Relaxed surfaces of Os6Sc6Sb2BaSrTi2 (P4mm)

Miller indices refer to the conventional cell with roughly a = 4.5 Å, c = 18.5 Å. A slab's termination, or an adsorbate's site, needn't be the most stable one. Unless it was free, the lattice is the bulk crystal's, which may come from another functional.

A (001) slab (1 Ba, 6 Os, 2 Sb, 6 Sc, 1 Sr and 2 Ti atoms), relaxed in r2SCAN with the first 10 atoms held:
18
Lattice="4.5016 0 0 0 4.5016 0 0 0 31.6631" pbc="T T F"
Os 0 0 12.55
Os 2.251 2.251 12.588
Ti 2.251 0 14.11
Ti 0 2.251 14.11
Os 0 0 15.539
Os 2.251 2.251 15.548
Sc 2.251 0 17.244
Sc 0 2.251 17.244
Os 0 0 18.858
Os 2.251 2.251 18.909
Sr 0 0 7.915
Sb 2.251 2.251 8.776
Sc 2.251 0 11.003
Sc 0 2.251 11.003
Sc 2.251 0 20.396
Sc 0 2.251 20.396
Sb 0 0 22.535
Ba 2.251 2.251 23.784

A (101) slab (3 Ba, 18 Os, 6 Sb, 18 Sc, 3 Sr and 6 Ti atoms), relaxed in r2SCAN with the first 24 atoms held:
54
Lattice="4.5016 0 0 0 19.3452 0 0 0 29.9691" pbc="T T F"
Sb 2.251 10.099 12.278
Os 0 1.136 12.448
Sc 2.251 2.636 12.807
Sc 0 12.319 12.809
Os 2.251 13.86 13.178
Sb 0 4.751 13.313
Ti 0 15.34 13.532
Os 2.251 16.739 13.867
Sr 0 8.777 14.276
Sc 0 18.388 14.262
Os 2.251 0.662 14.649
Sc 0 2.112 14.996
Sc 2.251 11.796 14.998
Os 0 13.299 15.358
Ti 2.251 14.817 15.721
Ba 2.251 5.383 15.779
Os 0 16.206 16.054
Sc 2.251 17.865 16.451
Sb 2.251 9.051 16.656
Os 0 0.089 16.826
Sc 2.251 1.588 17.185
Sc 0 11.272 17.188
Os 2.251 12.813 17.556
Sb 0 3.704 17.691
Sb 2.251 11.948 7.823
Sc 0 13.658 8.264
Os 2.251 15.031 9.049
Ti 0 16.379 9.417
Sr 0 10.196 9.601
Os 2.251 17.688 9.662
Sc 0 0.02 9.811
Os 2.251 1.594 10.312
Sc 0 3.015 10.58
Sc 2.251 12.829 10.63
Os 0 14.333 11.029
Ba 2.251 6.304 11.155
Ti 2.251 15.834 11.437
Os 0 17.289 11.756
Sc 2.251 18.934 12.095
Ti 0 14.31 17.839
Os 2.251 15.747 18.185
Sc 0 17.363 18.625
Sr 0 7.809 18.818
Os 2.251 18.924 19.036
Sc 0 1.013 19.432
Sc 2.251 10.907 19.485
Os 0 12.442 19.579
Ti 2.251 13.846 19.878
Os 0 15.183 20.249
Ba 2.251 3.953 20.524
Sc 2.251 16.673 20.847
Os 0 18.202 21.132
Sc 2.251 0.279 21.689
Sb 0 1.929 22.243

A (100) slab (3 Ba, 18 Os, 6 Sb, 18 Sc, 3 Sr and 6 Ti atoms), relaxed in r2SCAN with the first 18 atoms held:
54
Lattice="4.5016 0 0 0 18.8141 0 0 0 27.0541" pbc="T T F"
Os 2.251 0.013 12.402
Sc 0 1.709 12.402
Os 2.251 3.374 12.402
Sc 0 4.864 12.402
Ba 2.251 8.228 12.402
Sb 2.251 11.999 12.402
Sc 0 14.283 12.402
Os 2.251 15.867 12.402
Ti 0 17.389 12.402
Os 0 0.004 14.652
Sc 2.251 1.709 14.652
Os 0 3.322 14.652
Sc 2.251 4.864 14.652
Sb 0 7.039 14.652
Sr 0 11.179 14.652
Sc 2.251 14.283 14.652
Os 0 15.829 14.652
Ti 2.251 17.389 14.652
Ba 2.251 8.38 7.596
Sb 2.251 12.327 7.786
Sc 0 14.345 7.767
Sc 0 1.573 7.853
Sc 0 4.692 7.885
Os 2.251 3.226 7.952
Os 2.251 15.973 8.119
Os 2.251 18.712 8.093
Ti 0 17.353 8.151
Sb 0 7.232 9.845
Sr 0 11.263 9.988
Os 0 3.301 10.138
Sc 2.251 4.872 10.071
Os 0 0.02 10.215
Sc 2.251 1.712 10.166
Sc 2.251 14.203 10.164
Os 0 15.774 10.194
Ti 2.251 17.348 10.246
Os 2.251 0.055 16.828
Os 2.251 15.854 16.84
Ti 0 17.38 16.811
Sc 0 1.738 16.887
Os 2.251 3.362 16.927
Sc 0 14.22 16.924
Sc 0 4.851 16.975
Sb 2.251 11.93 17.062
Ba 2.251 8.034 17.233
Os 0 15.968 18.93
Ti 2.251 17.411 18.889
Os 0 18.791 18.954
Os 0 3.152 19.123
Sc 2.251 1.603 19.193
Sc 2.251 14.463 19.203
Sc 2.251 4.719 19.323
Sb 0 6.568 19.414
Sr 0 11.363 19.434

A (212) slab (6 Ba, 36 Os, 12 Sb, 36 Sc, 6 Sr and 12 Ti atoms), relaxed in r2SCAN with the first 39 atoms held:
108
Lattice="10.066 0 0 2.0132 19.2401 0 0 0 27.6094" pbc="T T F"
Os 4.026 1.682 11.802
Sc 2.013 6.327 11.837
Sc 8.053 15.958 11.835
Sc 9.059 0.014 12.159
Os 7.046 4.778 12.169
Sr 10.066 9.573 12.172
Ti 2.013 3.289 12.487
Ba 3.02 12.669 12.539
Os 6.04 17.677 12.496
Os 7.046 1.883 12.788
Sc 5.033 6.538 12.822
Sc 11.073 16.169 12.819
Sc 2.013 0.225 13.143
Os 10.066 5.026 13.145
Sb 3.02 8.981 13.328
Sb 6.04 14.042 13.274
Ti 5.033 3.5 13.472
Os 9.059 17.837 13.492
Os 10.066 2.103 13.771
Sc 8.053 6.748 13.806
Sc 4.026 16.379 13.804
Sc 5.033 0.435 14.127
Os 3.02 5.199 14.137
Sr 6.04 9.994 14.141
Ti 8.053 3.711 14.456
Ba 9.059 13.09 14.507
Os 2.013 18.098 14.465
Os 3.02 2.305 14.757
Sc 1.007 6.959 14.79
Sc 7.046 16.59 14.788
Sc 8.053 0.646 15.112
Os 6.04 5.447 15.114
Sb 2.013 14.463 15.243
Sb 9.059 9.402 15.297
Ti 1.007 3.921 15.44
Os 5.033 18.258 15.46
Os 6.04 2.524 15.739
Sc 4.026 7.169 15.774
Sc 10.066 16.801 15.772
Sr 7.866 8.416 8.049
Sc 9.979 5.417 8.066
Ba 11.046 11.743 8.262
Sc 8.903 18.698 8.303
Os 5.432 3.835 8.544
Ti 9.852 2.467 8.821
Os 4.123 16.828 8.809
Sc 3.148 5.551 8.866
Sc 8.87 15.551 8.915
Os 5.07 1.341 9.061
Sb 0.983 8.095 9.089
Sc 2.092 18.566 9.212
Os 8.05 4.209 9.284
Sb 3.864 12.929 9.255
Os 7.075 17.12 9.54
Ti 3.013 2.644 9.684
Sc 2.124 15.487 9.804
Os 8.088 1.249 9.921
Sc 6.069 5.957 9.932
Sr 3.94 9.288 10.085
Sc 5.05 18.839 10.108
Os 1.029 4.339 10.165
Ba 6.962 12.29 10.293
Os 10.057 17.293 10.411
Ti 6.084 2.912 10.68
Sc 5.056 15.629 10.729
Os 0.996 1.444 10.821
Sc 9.063 6.153 10.863
Sb 10.023 13.565 11.086
Os 4.012 4.605 11.183
Sb 7.016 8.628 11.226
Sc 8.033 19.048 11.22
Os 3.016 17.398 11.498
Ti 9.051 3.103 11.598
Sc 0.969 0.851 16.055
Os 9.066 5.631 16.064
Sr 1.977 10.402 16.234
Ti 3.997 4.156 16.313
Os 8.082 18.458 16.568
Os 9.063 2.69 16.704
Sc 7.021 7.497 16.666
Ba 5.157 13.502 16.801
Sc 3.001 17.001 16.785
Sc 4.093 1.075 16.881
Os 2.024 5.924 17.118
Ti 7.054 4.331 17.222
Sb 5.036 9.819 17.312
Sb 8.075 15.377 17.43
Os 11.133 18.806 17.595
Os 1.979 2.97 17.675
Sc 10.008 7.635 17.773
Sc 5.853 17.4 17.99
Sc 7 1.393 18.138
Os 5.046 5.965 18.125
Ti 10.018 4.565 18.192
Os 2.127 0.204 18.406
Os 4.857 3.167 18.537
Sc 3.117 7.907 18.676
Ba 11.066 13.734 18.705
Os 7.514 6.173 18.768
Sc 9.255 17.674 18.823
Sc 10.025 1.75 19.132
Ti 3.067 4.729 19.135
Os 8.08 3.654 19.322
Sb 10.871 9.971 19.303
Sb 3.927 15.39 19.282
Os 4.167 1.06 19.442
Sr 7.457 9.201 19.667
Sc 2.614 17.864 19.659

A (112) slab (4 Ba, 24 Os, 8 Sb, 24 Sc, 4 Sr and 8 Ti atoms), relaxed in r2SCAN with the first 28 atoms held:
72
Lattice="6.3663 0 0 0 19.862 0 0 0 26.8868" pbc="T T F"
Sb 0 4.628 11.116
Ba 3.183 5.753 11.497
Sc 1.592 2.057 11.927
Sc 4.775 2.057 11.927
Sc 1.592 11.999 11.93
Sc 4.775 11.999 11.93
Os 0 16.813 11.879
Os 3.183 16.805 11.876
Sr 0 8.549 12.443
Sb 3.183 9.326 12.706
Os 3.183 0.086 12.94
Ti 1.592 14.941 12.926
Ti 4.775 14.941 12.926
Os 0 0.135 12.956
Os 0 12.953 13.933
Os 3.183 12.989 13.946
Sc 1.592 17.91 13.93
Sc 4.775 17.91 13.93
Sb 3.183 3.607 14.131
Ba 0 4.733 14.512
Sc 1.592 1.037 14.942
Sc 4.775 1.037 14.942
Sc 1.592 10.979 14.945
Sc 4.775 10.979 14.945
Os 0 15.784 14.891
Os 3.183 15.793 14.894
Sr 3.183 7.528 15.458
Sb 0 8.305 15.721
Sb 3.183 5.541 8.027
Sc 1.585 19.672 7.987
Sc 4.781 19.672 7.987
Ba 0 6.738 8.153
Os 0 15.122 8.26
Os 3.183 15.087 8.261
Sc 1.618 3.014 8.943
Sc 4.748 3.014 8.943
Sc 1.561 13.105 8.865
Sc 4.805 13.105 8.865
Os 0 17.721 8.935
Os 3.183 17.759 8.953
Sr 3.183 9.45 9.387
Sb 0 10.317 9.456
Os 0 1.081 9.79
Os 3.183 1.115 9.83
Ti 1.606 15.923 10.017
Ti 4.76 15.923 10.017
Sc 1.585 18.926 10.941
Sc 4.782 18.926 10.941
Os 3.183 13.944 10.971
Os 0 13.99 10.991
Ti 1.59 13.957 15.847
Ti 4.777 13.957 15.847
Os 0 18.913 15.975
Os 3.183 18.977 15.997
Sc 1.613 16.891 16.85
Sc 4.753 16.891 16.85
Os 0 12.037 17.005
Os 3.183 11.981 16.972
Sb 0 2.466 17.436
Ba 3.183 3.694 17.674
Sc 1.605 10.065 17.902
Sc 4.761 10.065 17.902
Os 3.183 14.826 17.859
Os 0 14.898 17.886
Sc 1.572 19.623 18.082
Sc 4.794 19.623 18.082
Sr 0 6.523 18.559
Ti 1.583 13.242 18.72
Ti 4.783 13.242 18.72
Sb 3.183 7.48 18.783
Os 0 17.495 18.778
Os 3.183 17.711 18.779

A (201) slab (5 Ba, 30 Os, 10 Sb, 30 Sc, 5 Sr and 10 Ti atoms), relaxed in r2SCAN with the first 32 atoms held:
90
Lattice="4.5016 0 0 0 37.8966 0 0 0 26.6239" pbc="T T F"
Os 0 2.764 11.437
Os 2.251 21.763 11.443
Sc 2.251 4.295 11.62
Sc 0 23.244 11.62
Sb 0 6.455 11.878
Ba 2.251 26.583 12.019
Sr 0 10.565 12.37
Sb 2.251 30.328 12.467
Sc 2.251 13.647 12.738
Sc 0 32.595 12.738
Os 0 15.182 12.922
Os 2.251 34.168 12.927
Ti 2.251 16.731 13.107
Ti 0 35.679 13.107
Os 0 18.15 13.277
Os 2.251 37.107 13.278
Sc 0 0.895 13.48
Sc 2.251 19.843 13.48
Os 2.251 2.548 13.678
Os 0 21.445 13.671
Sc 0 4.028 13.855
Sc 2.251 22.976 13.855
Sb 0 25.136 14.113
Ba 2.251 7.367 14.254
Sr 0 29.246 14.605
Sb 2.251 11.112 14.702
Sc 0 13.38 14.973
Sc 2.251 32.328 14.973
Os 2.251 14.953 15.162
Os 0 33.863 15.157
Ti 0 16.464 15.342
Ti 2.251 35.412 15.342
Sr 0 11.342 7.721
Sb 2.251 31.625 7.839
Sc 0 33.372 8.086
Sc 2.251 14.438 8.225
Os 0 15.882 8.691
Os 2.251 34.836 8.695
Sc 0 1.33 8.931
Ti 2.251 17.307 8.902
Ti 0 36.215 8.903
Os 0 18.662 9.005
Sc 2.251 20.35 8.967
Os 2.251 37.536 8.991
Os 2.251 2.955 9.262
Os 0 21.891 9.262
Sc 2.251 23.518 9.312
Sc 0 4.393 9.363
Ba 2.251 7.769 9.522
Sb 0 25.387 9.566
Sr 0 29.968 9.723
Sb 2.251 11.678 10.152
Sc 0 13.885 10.486
Sc 2.251 32.82 10.524
Os 0 34.382 10.748
Os 2.251 15.489 10.752
Ti 0 17.001 10.964
Ti 2.251 35.919 10.974
Os 2.251 18.48 11.127
Os 0 37.407 11.121
Sc 2.251 1.179 11.262
Sc 0 20.155 11.265
Os 2.251 17.938 15.461
Os 0 36.873 15.479
Sc 2.251 0.621 15.713
Sc 0 19.598 15.701
Os 0 2.193 15.921
Os 2.251 21.198 15.915
Sc 0 22.696 16.136
Sc 2.251 3.701 16.161
Sb 0 5.783 16.48
Sr 0 10.175 17.048
Ba 2.251 25.899 16.973
Sb 2.251 30.142 16.995
Os 0 14.813 17.241
Sc 2.251 13.298 17.302
Sc 0 32.07 17.324
Os 2.251 33.761 17.25
Ti 2.251 16.255 17.38
Ti 0 35.139 17.381
Os 0 17.627 17.593
Os 2.251 36.489 17.597
Sc 0 0.199 18.017
Sc 2.251 19.191 17.991
Os 2.251 1.828 18.099
Os 0 20.75 18.079
Sc 0 3.239 18.401
Sc 2.251 22.241 18.451
Sb 0 23.955 18.806
Ba 2.251 6.531 18.921

A (213) slab (6 Ba, 36 Os, 12 Sb, 36 Sc, 6 Sr and 12 Ti atoms), relaxed in r2SCAN with the first 40 atoms held:
108
Lattice="10.066 0 0 -2.0132 19.7598 0 0 0 27.3122" pbc="T T F"
Sb 3.02 9.873 11.522
Os 7.046 2.757 11.692
Os 0 5.919 11.734
Os 2.013 19.058 11.745
Sc 2.013 1.142 12.21
Ti 5.033 4.434 12.211
Sc 8.053 7.699 12.22
Sr 6.04 10.962 12.229
Sc 7.046 17.589 12.216
Ba -1.007 14.079 12.286
Os 0 3.073 12.647
Os 3.02 6.19 12.704
Os 5.033 19.316 12.719
Sb 2.013 15.519 12.881
Sc 5.033 1.449 13.169
Ti 8.053 4.741 13.169
Sc 1.007 8.006 13.178
Sc 0 17.897 13.175
Sb -1.007 10.488 13.438
Os 3.02 3.372 13.608
Os 6.04 6.534 13.651
Os 8.053 19.673 13.662
Sc 8.053 1.757 14.127
Ti 1.007 5.049 14.127
Sc 4.026 8.314 14.136
Sr 2.013 11.577 14.146
Sc 3.02 18.205 14.133
Ba 5.033 14.695 14.203
Os 3.02 0.172 14.636
Os 6.04 3.689 14.564
Os 9.059 6.806 14.621
Sb 8.053 16.134 14.798
Sc 1.007 2.065 15.085
Ti 4.026 5.357 15.086
Sc 7.046 8.622 15.095
Sc 6.04 18.512 15.091
Sb 5.033 11.104 15.355
Os 9.059 3.988 15.525
Os 6.04 0.529 15.578
Os 2.013 7.15 15.567
Ba 7.035 12.801 8.131
Sc 5.019 16.902 8.177
Os 8.314 4.576 8.288
Sr 3.881 9.429 8.316
Sc 9.913 0.082 8.402
Sc 6.111 6.267 8.406
Ti 2.92 3.404 8.648
Sb -0.185 14.275 8.95
Os 8.118 2.07 9.025
Os 0.9 4.912 9.077
Os 3.085 18.031 9.164
Sc 9.018 6.839 9.328
Sc 2.987 0.22 9.363
Sb 7.035 9.289 9.357
Sc 7.955 16.631 9.413
Ti 6.055 3.523 9.501
Os 1.057 2.156 9.778
Os 6.086 18.505 9.781
Os 4.102 5.278 9.885
Ba 2.94 13.626 9.932
Sc 6.088 0.531 10.234
Sr -0.016 10.447 10.213
Sc 2.056 7.021 10.253
Sc 0.974 16.9 10.253
Ti 9.096 3.86 10.461
Os 3.999 2.445 10.706
Os -1.017 18.7 10.678
Os 7.056 5.579 10.819
Sb 5.998 14.755 10.811
Sc 5.077 7.424 11.224
Sc 9.072 0.842 11.284
Ti 2.004 4.166 11.343
Sc 4.074 17.197 11.281
Ti 7.049 5.674 15.933
Sc 3.972 2.358 15.989
Sc -0.013 8.986 16.013
Sr 8.1 12.286 16.113
Sc -1.021 18.864 16.113
Ba 1.019 15.523 16.448
Os 2.03 4.251 16.467
Os 9.077 0.842 16.628
Os 5.033 7.386 16.608
Sc 7.107 2.662 16.728
Ti -0.065 5.94 16.878
Sb 4.137 16.833 16.968
Sc 2.048 19.268 17.123
Sc 2.828 9.175 17.18
Sb 1.093 11.767 17.317
Os 5.099 4.439 17.506
Os 8.016 7.767 17.482
Os 1.988 1.255 17.613
Ti 3.013 6.135 17.815
Sc -0.009 3.109 17.94
Sc 6.167 9.603 17.855
Sr 4.119 12.927 18.044
Sc 5.067 19.629 17.996
Os 7.813 4.73 18.213
Os 0.647 7.797 18.27
Ba 7.222 16.012 18.346
Os 5.18 2.085 18.379
Ti 6.154 6.508 18.677
Sb -0.052 18.113 18.813
Sc -0.783 9.947 18.874
Os 1.062 5.351 19.019
Sc -0.002 0.422 19.106
Sc 2.859 3.328 19.107
Os 7.522 2.344 19.193
Sb 7.031 12.1 19.197

A (211) slab (6 Ba, 36 Os, 12 Sb, 36 Sc, 6 Sr and 12 Ti atoms), relaxed in r2SCAN with the first 40 atoms held:
108
Lattice="10.066 0 0 -4.0264 18.9215 0 0 0 27.8094" pbc="T T F"
Os 4.026 16.261 11.738
Sc 6.04 5.255 11.904
Sc -1.007 14.727 11.902
Os 1.007 3.68 12.072
Sb 4.026 12.565 12.134
Ti 6.04 2.167 12.234
Os 1.007 0.737 12.387
Sr 4.026 8.449 12.574
Sc 2.013 17.972 12.567
Os -3.02 16.317 12.745
Sc -1.007 5.362 12.904
Sc 2.013 14.834 12.903
Os 4.026 3.825 13.069
Ti 9.059 2.274 13.235
Ba 7.046 11.49 13.261
Os 4.026 0.853 13.387
Sc 5.033 18.079 13.568
Sb 7.046 7.74 13.662
Os 0 16.475 13.74
Sc 2.013 5.47 13.905
Sc 5.033 14.941 13.904
Os 7.046 3.894 14.074
Sb 0 12.779 14.136
Ti 2.013 2.381 14.236
Os 7.046 0.951 14.389
Sr 0 8.663 14.576
Sc -2.013 18.186 14.569
Os 3.02 16.531 14.746
Sc 5.033 5.577 14.906
Sc -2.013 15.049 14.905
Os 0 4.039 15.071
Ti 5.033 2.488 15.237
Ba 3.02 11.704 15.263
Os 0 1.068 15.389
Sc 1.007 18.293 15.57
Sb 3.02 7.954 15.664
Os 6.04 16.689 15.742
Sc 8.053 5.684 15.907
Sc 1.007 15.156 15.906
Os 3.02 4.108 16.076
Ba 5.722 13.385 7.486
Sc 3.756 4.717 8.041
Sb 2.259 12.34 7.99
Os -0.463 3.065 8.348
Ti 3.913 1.699 8.513
Sr 2.71 9.084 8.525
Sc -0.192 17.479 8.589
Os 9.065 0.534 8.654
Sc 7.106 4.708 8.85
Sc -0.125 14.289 8.926
Os 5.463 16.005 8.962
Os 1.935 3.287 9.119
Ti 7.095 1.74 9.373
Sb 5.129 7.067 9.373
Os 2.124 0.446 9.503
Sc 3.075 17.623 9.5
Os -2.117 16.036 9.627
Sc 3.06 14.499 9.843
Sc 0.045 5.094 9.944
Os 5.021 3.436 10.013
Sb -2.106 12.252 10.022
Os 5.046 0.452 10.372
Ti -0.02 1.947 10.43
Sr 7.862 8.57 10.431
Os 0.998 16.073 10.607
Sc 6.057 17.793 10.64
Sc 2.973 5.169 10.92
Sc 6.055 14.523 10.97
Os 8.034 3.602 11.056
Ba 1.007 11.412 11.097
Sb 0.984 7.77 11.237
Ti 3.024 2.038 11.335
Os 8.012 0.6 11.435
Sc -0.993 17.818 11.577
Ti 8.041 2.586 16.145
Os 3.061 1.137 16.352
Sc 4.006 18.4 16.544
Sb 6.08 12.667 16.573
Sr 6.01 8.885 16.718
Sc 1.002 5.905 16.821
Os -0.992 16.784 16.826
Sc 4.11 15.291 16.909
Ti 1.009 2.688 17.038
Os 6.046 4.293 17.107
Os 6.023 1.274 17.42
Ba -0.784 11.83 17.486
Sc -3.001 18.57 17.512
Sb -0.971 8.209 17.717
Sc -3.025 15.325 17.869
Os 2.036 16.944 17.943
Sc 3.956 5.893 17.966
Ti 3.99 2.8 18.084
Os -0.92 4.328 18.11
Os 8.956 1.467 18.252
Sb 2.006 13.653 18.485
Sc -0.077 18.744 18.654
Os 1.502 4.289 18.816
Sc 7.176 6.132 18.836
Os 5.169 17.155 18.782
Ti 7.163 2.978 18.951
Os 2.013 1.736 19.067
Sc -0.113 15.739 19.055
Ba 4.598 11.575 19.536
Sc 3.197 18.849 19.537
Os -2.453 17.139 19.554
Sb 4.77 8.093 19.745
Sc 3.45 15.815 19.934
Sr 1.348 7.14 20.049

A (213) slab (6 Ba, 36 Os, 12 Sb, 36 Sc, 6 Sr and 12 Ti atoms), relaxed in r2SCAN with the first 40 atoms held:
108
Lattice="10.066 0 0 -2.0132 19.7598 0 0 0 27.3162" pbc="T T F"
Os 3.02 0.172 11.749
Os 6.04 3.689 11.677
Os 9.059 6.806 11.734
Sb 8.053 16.134 11.911
Sc 1.007 2.065 12.198
Ti 4.026 5.357 12.199
Sc 7.046 8.622 12.208
Sc 6.04 18.512 12.204
Sb 5.033 11.104 12.468
Os 9.059 3.988 12.638
Os 6.04 0.529 12.692
Os 2.013 7.15 12.68
Sc 4.026 2.372 13.157
Ti 7.046 5.664 13.157
Sc 0 8.93 13.166
Sr 8.053 12.193 13.176
Ba 1.007 15.31 13.232
Sc -1.007 18.82 13.163
Os 2.013 4.304 13.594
Os 9.059 0.787 13.666
Os 5.033 7.421 13.651
Sb 4.026 16.749 13.828
Sc 7.046 2.68 14.115
Ti 0 5.972 14.116
Sc 3.02 9.237 14.125
Sc 2.013 19.128 14.121
Sb 1.007 11.719 14.385
Os 2.013 1.144 14.608
Os 5.033 4.603 14.555
Os 8.053 7.765 14.597
Sc 0 2.988 15.074
Ti 3.02 6.28 15.074
Sc 6.04 9.545 15.083
Sr 4.026 12.808 15.093
Ba 7.046 15.925 15.149
Sc 5.033 19.435 15.08
Os 8.053 4.919 15.511
Os 5.033 1.403 15.583
Os 1.007 8.036 15.567
Sb 0 17.365 15.745
Sb 5.946 15.014 8.017
Sc 5.097 7.053 8.248
Os 7.398 5.485 8.259
Sc 8.876 0.918 8.435
Sc 3.779 17.078 8.414
Ti 1.92 4.322 8.627
Sb 3.119 9.142 8.571
Os 7.121 2.992 9.002
Ba -1.053 14.047 9.018
Os -0.147 5.779 9.082
Os 2.296 19.125 9.067
Sr 5.808 11.091 9.163
Sc 2.024 1.155 9.357
Sc 8.025 7.765 9.36
Sc 6.868 17.514 9.364
Ti 5.062 4.428 9.499
Os 0.071 3.088 9.77
Os 3.073 6.205 9.837
Os 4.991 19.238 9.751
Sb 1.936 15.333 9.972
Sc 5.087 1.462 10.233
Sc 0.956 8 10.178
Sc 0.128 17.869 10.228
Sb 8.925 10.541 10.349
Ti 8.071 4.767 10.475
Os 8.06 19.635 10.631
Os 3.002 3.391 10.705
Os 6.052 6.53 10.771
Sr 1.979 11.523 11.017
Sc 8.063 1.736 11.26
Ti 1.01 5.104 11.34
Sc 4.075 8.358 11.252
Ba 5.012 14.659 11.257
Sc 3.004 18.14 11.297
Ti 6.032 6.554 15.932
Sc 2.998 3.281 16.017
Sc 0.001 0.041 16.098
Sc 9.003 9.918 16.078
Sb 7.059 12.369 16.31
Os 1.032 5.165 16.455
Os 8.046 1.795 16.566
Os 4.053 8.361 16.558
Sc 6.027 3.605 16.781
Ti 9.026 6.872 16.888
Sc 2.988 0.438 17.093
Sc 2.025 10.143 17.147
Ba 3.067 16.504 17.195
Os 4.032 5.459 17.421
Os 6.972 8.518 17.459
Sr 0.025 13.089 17.513
Os 0.978 2.138 17.556
Ti 2.013 7.092 17.784
Sc 9.083 3.994 17.933
Sc 5.198 10.471 17.875
Sb 6.033 18.18 17.94
Sc 6.026 0.731 18.022
Os 6.977 5.656 18.245
Os -0.08 8.83 18.236
Sb 3.207 12.864 18.298
Os 4.184 2.554 18.368
Ti 5.145 7.299 18.667
Sc 2.038 4.246 18.934
Sc 8.991 1.246 18.965
Os -0.004 6.341 19
Sr 6.174 13.948 19.043
Os 6.684 3.131 19.108
Ba -0.94 17.627 19.09
Sc 8.082 9.987 19.278
